Relaxed structures: Pm-3m RbCaF3(110) on Ia-3d Y3Al5O12(110)

4 cells of RbCaF3(110) on 1 of Y3Al5O12(110), with [1-1-2] along [1-1-1]; the film is strained by −4.5% and −4.5% in the plane and +3.8% along its normal. The learned potential PET-MAD placed the film on the substrate, for up to three pairs of terminations. DFT then relaxed up to 6 Å on each side of the interface, with the rest of the substrate held and the rest of the film rigid, and the same atoms of each slab alone.

The interface (50 Al, 24 Ca, 72 F, 120 O, 24 Rb and 30 Y atoms), relaxed in r2SCAN+rVV10:
320
Lattice="10.3752 0 0 -3.4584 9.7819 0 0 0 53.76" pbc="T T F"
O 2.892 2.296 6.6
O 6.025 1.923 6.699
Y 6.268 4.743 6.954
O -0.396 4.885 7.309
Al 4.393 2.214 7.367
O 2.365 5.058 7.377
Y 1.126 3.179 7.469
O 9.148 1.067 7.595
Al 7.525 1.707 7.688
O 2.607 8.514 7.707
Y 0.945 6.583 7.794
O 4.731 6.338 7.936
O 7.456 6.003 8.047
Al 4.174 7.964 8.002
O 7.617 3.453 8.138
O 4.798 3.785 8.128
O 1.243 1.221 8.682
Al -1.569 4.86 8.732
O 0.262 8.615 8.672
Al 3.474 4.933 8.807
Al 10.16 0.236 8.887
Al 1.756 9.605 8.927
O 6.725 1.007 9.149
O 5.304 8.722 9.058
O 4.188 1.4 9.156
O 2.338 3.563 9.494
O -0.522 6.25 9.557
Al 2.487 1.818 9.718
O -0.543 3.616 9.686
O 2.372 6.262 9.663
Y 6.206 6.728 9.793
Al -0.863 7.964 9.822
O -2.572 8.49 9.75
Y 6.189 3.144 9.953
O 4.669 4.9 10.366
O 7.504 4.935 10.395
O 9.819 0.797 10.602
O 2.14 9.021 10.617
Y 0.882 4.869 10.904
Y 7.756 0.021 11.036
Al 9.49 2.49 10.962
Al 2.604 7.348 11.011
O 2.281 1.379 11.445
O 7.802 2.295 11.433
O 4.287 7.559 11.416
O -0.493 8.421 11.536
Y 4.281 0.581 12.044
O 5.27 2.787 12.013
Al 4.314 4.298 11.981
Al 7.79 5.514 12.017
O 6.797 6.979 12.043
Y -2.606 9.163 11.965
O 0.138 3.12 12.242
O 1.591 6.662 12.242
O 2.621 3.998 12.385
O -0.892 5.784 12.385
O 6.45 0.593 12.906
O 5.654 9.189 12.906
Al 1.729 2.446 13.074
Al 6.917 2.446 13.074
Al 0 7.336 13.074
Al 5.188 7.336 13.074
O 7.383 4.298 13.242
O 4.721 5.483 13.242
O 0.837 0.893 13.763
O 0.892 8.889 13.763
O 3.321 1.771 13.906
O -1.592 8.011 13.906
Al 9.511 0.611 14.133
O 8.508 2.062 14.074
Y -0.865 4.28 14.133
Y 2.594 5.502 14.133
O 3.596 7.72 14.074
Al 2.594 9.171 14.133
O 1.263 3.517 14.595
O 0.467 6.264 14.595
O 6.025 2.625 14.762
O 6.08 7.157 14.762
Y 2.594 0 15.192
Al 4.323 2.446 15.192
Y 6.052 4.891 15.192
Al -2.594 7.336 15.192
O 3.925 4.11 15.621
O 8.18 5.672 15.621
O 9.209 0.083 15.789
O 2.895 9.699 15.789
Y 7.781 1.834 16.251
Al 0.865 3.057 16.251
O -0.837 3.518 16.31
O 2.567 6.264 16.31
Al 0.865 6.725 16.251
Y 4.323 7.948 16.251
O 4.021 1.276 16.478
O -2.292 8.506 16.478
O 1.166 1.358 16.621
O 0.563 8.424 16.621
O 7.054 3.833 17.141
O 5.05 5.949 17.141
Al 0 0 17.309
Al 5.188 0 17.309
Al -1.729 4.891 17.309
Al 3.458 4.891 17.309
O 1.867 3.833 17.477
O -0.138 5.949 17.477
O 6.354 1.358 17.998
O 5.751 8.424 17.998
O 9.209 1.276 18.141
O 2.895 8.506 18.141
O 4.35 3.518 18.309
O 7.754 6.264 18.309
Y 2.594 1.834 18.368
Al 6.052 3.057 18.368
Al 6.052 6.725 18.368
Y -0.865 7.948 18.368
O 4.021 0.083 18.83
O -2.292 9.699 18.83
O -1.263 4.11 18.998
O 2.992 5.672 18.998
Y 7.781 0 19.427
Al -0.865 2.446 19.427
Y 0.865 4.891 19.427
Al 2.594 7.336 19.427
O 0.837 2.625 19.856
O 0.892 7.157 19.856
O 6.45 3.517 20.024
O 5.654 6.264 20.024
Al 4.323 0.611 20.486
O 3.321 2.062 20.545
Y 4.323 4.28 20.486
Y 7.781 5.502 20.486
O -1.592 7.72 20.545
Al -2.594 9.171 20.486
O 8.508 1.771 20.713
O 3.596 8.011 20.713
O 6.025 0.893 20.856
O 6.08 8.889 20.856
O 2.196 4.298 21.377
O -0.467 5.483 21.377
Al 1.729 2.446 21.545
Al 6.917 2.446 21.545
Al 0 7.336 21.545
Al 5.188 7.336 21.545
O 1.263 0.593 21.713
O 0.467 9.189 21.713
O 7.823 3.998 22.244
O 4.295 5.783 22.229
O 5.321 3.135 22.364
O 6.786 6.662 22.376
Y 9.508 0.632 22.616
O 0.138 2.822 22.586
Al -0.845 4.289 22.638
Al 2.593 5.492 22.615
O 1.603 6.955 22.574
Y 2.597 9.142 22.576
O 7.377 1.368 23.048
O 4.711 8.402 23.064
O 2.608 2.272 23.22
O -0.884 7.548 23.23
Y 2.56 0.015 23.588
Al 4.291 2.499 23.639
Al -2.573 7.333 23.647
Y 6.08 4.873 23.665
O 4.666 0.808 24.005
O -2.975 8.99 24.123
O -0.542 4.854 24.285
O 2.315 4.913 24.252
Al 7.758 1.835 24.699
Al 4.3 7.892 24.701
O 9.459 1.348 24.813
Y 0.922 3.124 24.831
Y 0.919 6.666 24.826
O 2.608 8.439 24.804
O 7.537 6.178 24.946
O 4.658 3.601 24.961
O 7.454 3.509 25.107
O 4.697 6.219 25.055
Al 5.109 0.111 25.592
O 1.649 1.009 25.632
O 0.187 8.752 25.738
Al 0.042 0.009 25.797
O 6.729 0.938 25.831
Al -1.683 4.911 25.877
Al 3.454 4.906 25.896
O 5.337 8.674 25.902
O 2.487 3.417 26.526
O -0.497 3.654 26.543
O 2.329 6.204 26.484
O -0.594 6.354 26.592
Y 6.173 6.59 26.745
Al 2.744 1.737 26.818
Al -0.995 8.023 26.807
O 4.42 1.258 26.873
Y 5.969 3.129 26.859
O -2.642 8.458 26.946
O 7.461 4.935 27.305
O 9.893 0.857 27.442
O 4.691 4.926 27.386
Y 4.354 9.701 27.538
Al 9.294 2.502 27.625
O 7.629 2.066 27.93
Ca 1.334 6.709 28.21
F 2.114 1.293 28.414
F 2.563 8.706 28.389
F -0.507 8.225 28.535
F 5.602 7.854 28.555
Ca -2.969 9.494 29.227
F 5.542 2.874 29.299
F -0.883 3.145 29.255
Ca 4.425 4.694 29.602
F 8.751 0.403 29.848
F 2.576 5.815 29.802
Rb 8.229 5.904 29.822
Rb 4.253 0.512 29.949
Ca 7.546 2.291 30.115
Rb 1.403 3.437 30.111
Rb 3.978 8.003 30.591
F 1.645 0.845 31.214
F 5.457 5.716 31.248
F 7.072 8.168 31.223
F 0.012 5.625 31.372
F 3.65 3.427 31.493
F 6.647 1.004 31.575
F 7.988 3.731 31.628
F 1.508 8.197 31.619
F 0.705 3.174 32.916
Ca 2.545 2.079 32.987
Ca -0.936 4.578 33.046
Rb 2.393 5.809 33.033
Ca 6.1 6.985 32.993
Rb -0.88 8.209 33.063
Ca 2.501 9.427 33.128
Rb 9.487 0.816 33.176
F 4.325 8.219 33.22
F 4.215 0.845 33.301
Rb 5.902 3.345 33.324
F 7.858 5.943 33.449
F 1.674 0.881 34.675
F 6.862 0.881 34.675
F 3.404 3.326 34.675
F 8.591 3.326 34.675
F -0.055 5.772 34.675
F 5.133 5.772 34.675
F 1.674 8.217 34.675
F 6.862 8.217 34.675
Rb 4.268 0.881 36.304
F 9.456 0.881 36.304
Ca 7.727 2.103 36.304
Rb 0.81 3.326 36.304
F 5.997 3.326 36.304
Ca 4.268 4.549 36.304
F 2.539 5.772 36.304
Rb 7.727 5.772 36.304
Ca 0.81 6.994 36.304
F -0.919 8.217 36.304
Rb 4.268 8.217 36.304
Ca -2.649 9.44 36.304
F 1.674 0.881 37.933
F 6.862 0.881 37.933
F 3.404 3.326 37.933
F 8.591 3.326 37.933
F -0.055 5.772 37.933
F 5.133 5.772 37.933
F 1.674 8.217 37.933
F 6.862 8.217 37.933
F 4.268 0.881 39.562
Rb 9.456 0.881 39.562
Ca 2.539 2.103 39.562
F 0.81 3.326 39.562
Rb 5.997 3.326 39.562
Ca -0.919 4.549 39.562
Rb 2.539 5.772 39.562
F 7.727 5.772 39.562
Ca 5.997 6.994 39.562
Rb -0.919 8.217 39.562
F 4.268 8.217 39.562
Ca 2.539 9.44 39.562
F 1.674 0.881 41.192
F 6.862 0.881 41.192
F 3.404 3.326 41.192
F 8.591 3.326 41.192
F -0.055 5.772 41.192
F 5.133 5.772 41.192
F 1.674 8.217 41.192
F 6.862 8.217 41.192
Rb 4.256 0.864 42.743
Rb 0.797 3.31 42.743
Rb 7.714 5.755 42.743
Rb 4.256 8.2 42.743
F 9.459 0.88 42.795
Ca 7.728 2.099 42.836
F 6.001 3.325 42.795
Ca 4.269 4.544 42.836
F 2.542 5.771 42.795
Ca 0.811 6.989 42.836
F -0.916 8.216 42.795
Ca -2.648 9.435 42.836
F 6.748 0.723 44.285
F 3.289 3.169 44.285
F -0.169 5.614 44.285
F 6.748 8.06 44.285
F 1.66 0.852 44.521
F 8.577 3.298 44.521
F 5.118 5.743 44.521
F 1.66 8.189 44.521
Rb 9.432 0.842 45.876
Rb 5.974 3.288 45.876
Rb 2.516 5.733 45.876
Rb -0.943 8.178 45.876
Ca 2.597 2.17 46.125
Ca -0.862 4.615 46.125
Ca 6.055 7.061 46.125
Ca 2.597 9.506 46.125
F 4.058 0.569 46.401
F 0.599 3.015 46.401
F 7.516 5.46 46.401
F 4.057 7.906 46.401
F 7.134 1.264 47.132
F 3.676 3.709 47.132
F 0.217 6.155 47.132
F 7.134 8.6 47.132

The strained slab of Pm-3m RbCaF3(110) alone (24 Ca, 72 F and 24 Rb atoms), relaxed in r2SCAN+rVV10:
120
Lattice="10.3752 0 0 -3.4584 9.7819 0 0 0 32" pbc="T T F"
F 1.939 1.269 6.832
F 8.867 3.721 6.844
F 5.404 6.163 6.838
F 1.941 8.598 6.827
F 9.248 0.602 7.603
F 5.789 3.036 7.568
F 2.341 5.494 7.617
F -1.127 7.936 7.593
Ca 7.771 2.183 7.823
Ca 4.321 4.62 7.822
Ca 0.853 7.067 7.822
Ca -2.605 9.514 7.822
Rb 4.231 0.834 8.056
Rb 0.779 3.284 8.072
Rb 7.692 5.733 8.073
Rb 4.228 8.175 8.065
F 6.828 0.858 9.415
F 3.391 3.289 9.417
F -0.084 5.746 9.419
F 6.834 8.191 9.418
F 1.554 0.719 9.671
F 8.458 3.169 9.677
F 5.024 5.6 9.674
F 1.548 8.06 9.669
Ca 2.536 2.106 11.104
Ca -0.925 4.553 11.106
Ca 5.993 6.998 11.105
Ca 2.533 9.445 11.104
F 4.265 0.885 11.185
Rb 9.439 0.868 11.209
F 0.812 3.338 11.152
Rb 5.98 3.315 11.223
Rb 2.523 5.761 11.207
F 7.732 5.789 11.177
Rb -0.934 8.208 11.22
F 4.266 8.224 11.156
F 1.672 0.887 12.748
F 6.859 0.887 12.748
F 3.401 3.333 12.748
F 8.588 3.333 12.748
F -0.058 5.778 12.748
F 5.13 5.778 12.748
F 1.672 8.224 12.748
F 6.859 8.224 12.748
Rb 4.266 0.887 14.377
F 9.453 0.887 14.377
Ca 7.724 2.11 14.377
Rb 0.807 3.333 14.377
F 5.995 3.333 14.377
Ca 4.266 4.555 14.377
F 2.536 5.778 14.377
Rb 7.724 5.778 14.377
Ca 0.807 7.001 14.377
F -0.922 8.224 14.377
Rb 4.265 8.224 14.377
Ca -2.651 9.446 14.377
F 1.672 0.887 16.007
F 6.859 0.887 16.007
F 3.401 3.333 16.007
F 8.588 3.333 16.007
F -0.058 5.778 16.007
F 5.13 5.778 16.007
F 1.672 8.224 16.007
F 6.859 8.224 16.007
F 4.266 0.887 17.636
Rb 9.453 0.887 17.636
Ca 2.536 2.11 17.636
F 0.807 3.333 17.636
Rb 5.995 3.333 17.636
Ca -0.922 4.555 17.636
Rb 2.536 5.778 17.636
F 7.724 5.778 17.636
Ca 5.995 7.001 17.636
Rb -0.922 8.224 17.636
F 4.265 8.224 17.636
Ca 2.536 9.446 17.636
F 1.672 0.887 19.265
F 6.859 0.887 19.265
F 3.401 3.333 19.265
F 8.588 3.333 19.265
F -0.058 5.778 19.265
F 5.13 5.778 19.265
F 1.672 8.224 19.265
F 6.859 8.224 19.265
Rb 4.253 0.871 20.817
Rb 0.795 3.316 20.817
Rb 7.712 5.762 20.817
Rb 4.253 8.207 20.817
F 9.456 0.886 20.869
Ca 7.725 2.105 20.91
F 5.998 3.332 20.869
Ca 4.266 4.551 20.91
F 2.539 5.777 20.869
Ca 0.808 6.996 20.91
F -0.919 8.223 20.869
Ca -2.651 9.442 20.91
F 6.745 0.73 22.359
F 3.287 3.175 22.359
F -0.172 5.621 22.359
F 6.745 8.066 22.359
F 1.657 0.859 22.595
F 8.574 3.304 22.595
F 5.115 5.75 22.595
F 1.657 8.195 22.595
Rb 9.43 0.849 23.95
Rb 5.971 3.294 23.95
Rb 2.513 5.739 23.95
Rb -0.946 8.185 23.95
Ca 2.594 2.176 24.198
Ca -0.864 4.622 24.198
Ca 6.052 7.067 24.198
Ca 2.594 9.512 24.198
F 4.055 0.576 24.475
F 0.596 3.021 24.475
F 7.513 5.467 24.475
F 4.055 7.912 24.475
F 7.131 1.271 25.205
F 3.673 3.716 25.205
F 0.215 6.162 25.205
F 7.131 8.607 25.205
